Relaxed surfaces of Ti4GeN2 (Cmcm)

Miller indices refer to the conventional cell with roughly a = 3.2 Å, b = 10.2 Å, c = 10.7 Å. A slab's termination, or an adsorbate's site, needn't be the most stable one. Unless it was free, the lattice is the bulk crystal's, which may come from another functional.

A (130) slab with H added as an adsorbate (Ge8HN16Ti32), relaxed in RPBE with the first 32 atoms held:
57
Lattice="7.0619 0 0 0 10.7428 0 0 0 23.2899" pbc="T T F"
Ge 6.672 8.057 5.823
Ti 2.108 8.057 6.412
Ti 4.614 6.504 6.507
Ti 4.614 9.611 6.507
N 2.559 6.061 6.684
N 2.559 10.053 6.684
N 5.335 0.676 7.026
N 5.335 4.695 7.026
Ti 0.378 5.466 7.048
Ti 0.378 10.649 7.048
Ge 1.253 2.686 7.175
Ti 3.325 1.108 7.421
Ti 5.755 2.686 7.408
Ti 3.325 4.264 7.421
Ge 4.505 8.057 8.505
Ti 7.059 8.057 8.564
Ti 2.428 6.497 8.782
Ti 2.428 9.617 8.782
N 0.361 6.029 9.032
N 0.361 10.086 9.032
Ti 5.316 5.378 9.245
Ti 5.316 10.736 9.245
N 3.206 0.678 9.45
N 3.206 4.694 9.45
Ti 1.175 1.151 9.73
Ti 1.175 4.22 9.73
Ti 3.632 2.686 9.79
Ge 6.169 2.686 9.906
Ge 2.309 8.057 10.884
Ti 4.846 8.057 11
Ti 0.241 6.523 11.06
Ti 0.241 9.591 11.06
N 5.271 6.049 11.345
N 5.271 10.066 11.345
Ti 3.163 0.015 11.551
Ti 3.163 5.357 11.551
N 1.046 0.659 11.758
N 1.047 4.712 11.758
Ti 6.036 1.133 12.006
Ti 6.036 4.238 12.006
Ti 1.407 2.686 12.2
Ge 3.949 2.686 12.272
Ti 5.145 6.475 13.371
Ti 2.715 8.057 13.391
Ti 5.144 9.64 13.371
Ge 0.156 8.058 13.607
Ti 1.052 0.121 13.743
Ti 1.053 5.25 13.743
N 3.135 6.042 13.762
N 3.134 10.072 13.762
N 5.933 0.678 14.08
N 5.934 4.694 14.08
Ti 3.88 1.157 14.297
Ti 3.881 4.215 14.297
Ti 6.344 2.686 14.417
Ge 1.756 2.686 14.913
H 4.64 2.685 15.326

A (130) slab with H added as an adsorbate (Ge8HN16Ti32), relaxed in RPBE with the first 32 atoms held:
57
Lattice="7.0619 0 0 0 10.7428 0 0 0 23.2899" pbc="T T F"
Ge 6.672 8.057 5.823
Ti 2.108 8.057 6.412
Ti 4.614 6.504 6.507
Ti 4.614 9.611 6.507
N 2.559 6.061 6.684
N 2.559 10.053 6.684
N 5.335 0.676 7.026
N 5.335 4.695 7.026
Ti 0.378 5.466 7.048
Ti 0.378 10.649 7.048
Ge 1.253 2.686 7.175
Ti 3.325 1.108 7.421
Ti 5.755 2.686 7.408
Ti 3.325 4.264 7.421
Ge 4.505 8.057 8.505
Ti 7.059 8.057 8.564
Ti 2.428 6.497 8.782
Ti 2.428 9.617 8.782
N 0.361 6.029 9.032
N 0.361 10.086 9.032
Ti 5.316 5.378 9.245
Ti 5.316 10.736 9.245
N 3.206 0.678 9.45
N 3.206 4.694 9.45
Ti 1.175 1.151 9.73
Ti 1.175 4.22 9.73
Ti 3.632 2.686 9.79
Ge 6.169 2.686 9.906
Ge 2.309 8.057 10.884
Ti 4.846 8.057 11
Ti 0.241 6.523 11.06
Ti 0.241 9.591 11.06
N 5.276 6.056 11.361
N 5.276 10.058 11.361
Ti 3.17 0.008 11.539
Ti 3.17 5.363 11.539
N 1.054 0.657 11.75
N 1.054 4.714 11.75
Ti 6.05 1.13 12.001
Ti 6.05 4.242 12.001
Ti 1.416 2.686 12.219
Ge 3.97 2.686 12.272
Ti 5.149 6.495 13.411
Ti 2.764 8.057 13.391
Ti 5.149 9.619 13.411
Ge 0.202 8.057 13.563
Ti 1.056 0.088 13.722
Ti 1.056 5.283 13.722
N 3.112 5.991 13.726
N 3.112 10.123 13.726
N 5.915 0.693 14.093
N 5.915 4.678 14.093
Ti 3.866 1.149 14.272
Ti 3.866 4.222 14.272
H 4.474 8.057 14.275
Ti 6.378 2.686 14.377
Ge 1.805 2.686 14.966

A (130) slab with OH added as an adsorbate (Ge8HN16OTi32), relaxed in RPBE with the first 32 atoms held:
58
Lattice="7.0619 0 0 0 10.7428 0 0 0 23.2899" pbc="T T F"
Ge 6.672 8.057 5.823
Ti 2.108 8.057 6.412
Ti 4.614 6.504 6.507
Ti 4.614 9.611 6.507
N 2.559 6.061 6.684
N 2.559 10.053 6.684
N 5.335 0.676 7.026
N 5.335 4.695 7.026
Ti 0.378 5.466 7.048
Ti 0.378 10.649 7.048
Ge 1.253 2.686 7.175
Ti 3.325 1.108 7.421
Ti 5.755 2.686 7.408
Ti 3.325 4.264 7.421
Ge 4.505 8.057 8.505
Ti 7.059 8.057 8.564
Ti 2.428 6.497 8.782
Ti 2.428 9.617 8.782
N 0.361 6.029 9.032
N 0.361 10.086 9.032
Ti 5.316 5.378 9.245
Ti 5.316 10.736 9.245
N 3.206 0.678 9.45
N 3.206 4.694 9.45
Ti 1.175 1.151 9.73
Ti 1.175 4.22 9.73
Ti 3.632 2.686 9.79
Ge 6.169 2.686 9.906
Ge 2.309 8.057 10.884
Ti 4.846 8.057 11
Ti 0.241 6.523 11.06
Ti 0.241 9.591 11.06
N 5.267 6.045 11.345
N 5.267 10.069 11.345
Ti 3.158 0.021 11.555
Ti 3.158 5.351 11.555
N 1.04 0.661 11.754
N 1.04 4.71 11.754
Ti 6.03 1.141 12.001
Ti 6.03 4.23 12.001
Ti 1.401 2.686 12.184
Ge 3.943 2.686 12.29
Ti 5.138 6.473 13.367
Ti 2.711 8.057 13.401
Ti 5.138 9.641 13.367
Ge 0.151 8.057 13.604
Ti 1.045 0.124 13.735
Ti 1.045 5.248 13.734
N 3.13 6.036 13.769
N 3.13 10.078 13.769
N 5.942 0.665 14.052
N 5.942 4.706 14.052
Ti 3.867 1.158 14.322
Ti 3.867 4.213 14.322
Ti 6.314 2.686 14.447
Ge 1.695 2.686 14.883
O 4.699 2.686 15.724
H 4.532 2.684 16.676

A (130) slab with OH added as an adsorbate (Ge8HN16OTi32), relaxed in RPBE with the first 32 atoms held:
58
Lattice="7.0619 0 0 0 10.7428 0 0 0 23.2899" pbc="T T F"
Ge 6.672 8.057 5.823
Ti 2.108 8.057 6.412
Ti 4.614 6.504 6.507
Ti 4.614 9.611 6.507
N 2.559 6.061 6.684
N 2.559 10.053 6.684
N 5.335 0.676 7.026
N 5.335 4.695 7.026
Ti 0.378 5.466 7.048
Ti 0.378 10.649 7.048
Ge 1.253 2.686 7.175
Ti 3.325 1.108 7.421
Ti 5.755 2.686 7.408
Ti 3.325 4.264 7.421
Ge 4.505 8.057 8.505
Ti 7.059 8.057 8.564
Ti 2.428 6.497 8.782
Ti 2.428 9.617 8.782
N 0.361 6.029 9.032
N 0.361 10.086 9.032
Ti 5.316 5.378 9.245
Ti 5.316 10.736 9.245
N 3.206 0.678 9.45
N 3.206 4.694 9.45
Ti 1.175 1.151 9.73
Ti 1.175 4.22 9.73
Ti 3.632 2.686 9.79
Ge 6.169 2.686 9.906
Ge 2.309 8.057 10.884
Ti 4.846 8.057 11
Ti 0.241 6.523 11.06
Ti 0.241 9.591 11.06
N 5.279 6.058 11.366
N 5.28 10.056 11.367
Ti 3.179 0.011 11.534
Ti 3.178 5.36 11.534
N 1.054 0.658 11.746
N 1.054 4.713 11.746
Ti 6.049 1.13 11.997
Ti 6.049 4.241 11.997
Ti 1.415 2.686 12.215
Ge 3.971 2.686 12.262
Ti 5.163 6.499 13.437
Ti 2.789 8.058 13.421
Ti 5.164 9.615 13.441
Ge 0.257 8.056 13.513
Ti 1.062 0.088 13.711
Ti 1.061 5.283 13.711
N 3.1 5.955 13.693
N 3.101 10.159 13.692
N 5.924 0.69 14.093
N 5.923 4.682 14.094
Ti 3.877 1.156 14.259
Ti 3.877 4.215 14.259
Ti 6.393 2.686 14.375
O 4.463 8.055 14.743
Ge 1.815 2.686 14.967
H 4.486 8.025 15.71

A (130) slab with H added as an adsorbate (Ge8HN16Ti32), relaxed in r2SCAN with the first 28 atoms held:
57
Lattice="6.9853 0 0 0 10.6169 0 0 0 23.1897" pbc="T T F"
Ge 6.591 7.963 5.834
Ti 2.073 7.963 6.394
Ti 4.553 6.439 6.494
Ti 4.553 9.487 6.494
N 2.517 5.991 6.686
N 2.517 9.934 6.686
N 5.265 0.662 7.025
N 5.265 4.646 7.025
Ti 0.361 5.402 7.029
Ti 0.361 10.523 7.029
Ge 1.224 2.654 7.164
Ti 3.276 1.101 7.401
Ti 5.685 2.654 7.383
Ti 3.276 4.208 7.401
Ge 4.45 7.963 8.479
Ti 6.966 7.963 8.528
Ti 2.392 6.43 8.755
Ti 2.392 9.495 8.755
N 0.344 5.959 8.998
N 0.344 9.966 8.998
Ti 5.243 5.316 9.207
Ti 5.243 10.609 9.207
N 3.157 0.669 9.409
N 3.157 4.639 9.409
Ti 1.146 1.144 9.681
Ti 1.146 4.164 9.681
Ti 3.584 2.654 9.752
Ge 6.082 2.654 9.851
Ge 2.279 7.963 10.847
Ti 4.779 7.963 10.94
Ti 0.225 6.454 11.006
Ti 0.225 9.472 11.006
N 5.2 5.977 11.287
N 5.2 9.948 11.287
Ti 3.117 0.017 11.49
Ti 3.117 5.291 11.49
N 1.019 0.651 11.692
N 1.019 4.657 11.692
Ti 5.951 1.13 11.932
Ti 5.951 4.179 11.932
Ti 1.379 2.654 12.132
Ge 3.884 2.654 12.201
Ti 5.076 6.406 13.294
Ti 2.668 7.963 13.321
Ti 5.077 9.52 13.294
Ge 0.143 7.962 13.517
Ti 1.029 0.118 13.661
Ti 1.029 5.191 13.661
N 3.084 5.966 13.665
N 3.084 9.96 13.665
N 5.854 0.672 13.981
N 5.854 4.636 13.981
Ti 3.82 1.15 14.212
Ti 3.819 4.158 14.211
Ti 6.261 2.654 14.331
Ge 1.715 2.653 14.794
H 4.584 2.655 15.247

A (130) slab with H added as an adsorbate (Ge8HN16Ti32), relaxed in r2SCAN with the first 28 atoms held:
57
Lattice="6.9853 0 0 0 10.6169 0 0 0 23.1897" pbc="T T F"
Ge 6.591 7.963 5.834
Ti 2.073 7.963 6.394
Ti 4.553 6.439 6.494
Ti 4.553 9.487 6.494
N 2.517 5.991 6.686
N 2.517 9.934 6.686
N 5.265 0.662 7.025
N 5.265 4.646 7.025
Ti 0.361 5.402 7.029
Ti 0.361 10.523 7.029
Ge 1.224 2.654 7.164
Ti 3.276 1.101 7.401
Ti 5.685 2.654 7.383
Ti 3.276 4.208 7.401
Ge 4.45 7.963 8.479
Ti 6.966 7.963 8.528
Ti 2.392 6.43 8.755
Ti 2.392 9.495 8.755
N 0.344 5.959 8.998
N 0.344 9.966 8.998
Ti 5.243 5.316 9.207
Ti 5.243 10.609 9.207
N 3.157 0.669 9.409
N 3.157 4.639 9.409
Ti 1.146 1.144 9.681
Ti 1.146 4.164 9.681
Ti 3.584 2.654 9.752
Ge 6.082 2.654 9.851
Ge 2.285 7.963 10.855
Ti 4.779 7.963 10.945
Ti 0.224 6.454 11.009
Ti 0.224 9.471 11.009
N 5.208 5.985 11.306
N 5.208 9.941 11.306
Ti 3.128 0.01 11.476
Ti 3.128 5.299 11.476
N 1.03 0.649 11.684
N 1.03 4.66 11.684
Ti 5.969 1.127 11.927
Ti 5.969 4.182 11.927
Ti 1.392 2.654 12.155
Ge 3.908 2.654 12.197
Ti 5.087 6.427 13.337
Ti 2.719 7.963 13.324
Ti 5.087 9.498 13.337
Ge 0.195 7.963 13.482
Ti 1.033 0.088 13.642
Ti 1.033 5.22 13.642
N 3.07 5.915 13.625
N 3.07 10.01 13.625
N 5.845 0.685 13.992
N 5.845 4.623 13.992
Ti 3.815 1.148 14.185
Ti 3.815 4.161 14.185
H 4.411 7.963 14.22
Ti 6.3 2.654 14.295
Ge 1.77 2.654 14.853

A (130) slab with S added as an adsorbate (Ge8N16STi32), relaxed in r2SCAN with the first 28 atoms held:
57
Lattice="6.9853 0 0 0 10.6169 0 0 0 23.1897" pbc="T T F"
Ge 6.591 7.963 5.834
Ti 2.073 7.963 6.394
Ti 4.553 6.439 6.494
Ti 4.553 9.487 6.494
N 2.517 5.991 6.686
N 2.517 9.934 6.686
N 5.265 0.662 7.025
N 5.265 4.646 7.025
Ti 0.361 5.402 7.029
Ti 0.361 10.523 7.029
Ge 1.224 2.654 7.164
Ti 3.276 1.101 7.401
Ti 5.685 2.654 7.383
Ti 3.276 4.208 7.401
Ge 4.45 7.963 8.479
Ti 6.966 7.963 8.528
Ti 2.392 6.43 8.755
Ti 2.392 9.495 8.755
N 0.344 5.959 8.998
N 0.344 9.966 8.998
Ti 5.243 5.316 9.207
Ti 5.243 10.609 9.207
N 3.157 0.669 9.409
N 3.157 4.639 9.409
Ti 1.146 1.144 9.681
Ti 1.146 4.164 9.681
Ti 3.584 2.654 9.752
Ge 6.082 2.654 9.851
Ge 2.272 7.963 10.85
Ti 4.771 7.963 10.938
Ti 0.218 6.453 11.006
Ti 0.218 9.474 11.007
N 5.188 5.97 11.287
N 5.187 9.956 11.288
Ti 3.101 0.016 11.497
Ti 3.101 5.294 11.496
N 1.008 0.655 11.688
N 1.007 4.653 11.689
Ti 5.942 1.135 11.925
Ti 5.942 4.173 11.925
Ti 1.372 2.654 12.107
Ge 3.88 2.655 12.242
Ti 5.053 6.399 13.285
Ti 2.64 7.963 13.333
Ti 5.052 9.528 13.286
Ge 0.117 7.964 13.508
Ti 1.003 0.126 13.656
Ti 1.002 5.185 13.655
N 3.066 5.973 13.678
N 3.066 9.953 13.678
N 5.851 0.661 13.928
N 5.853 4.65 13.927
Ti 3.792 1.147 14.29
Ti 3.794 4.165 14.292
Ti 6.184 2.654 14.395
Ge 1.639 2.654 14.722
S 4.563 2.656 16.083
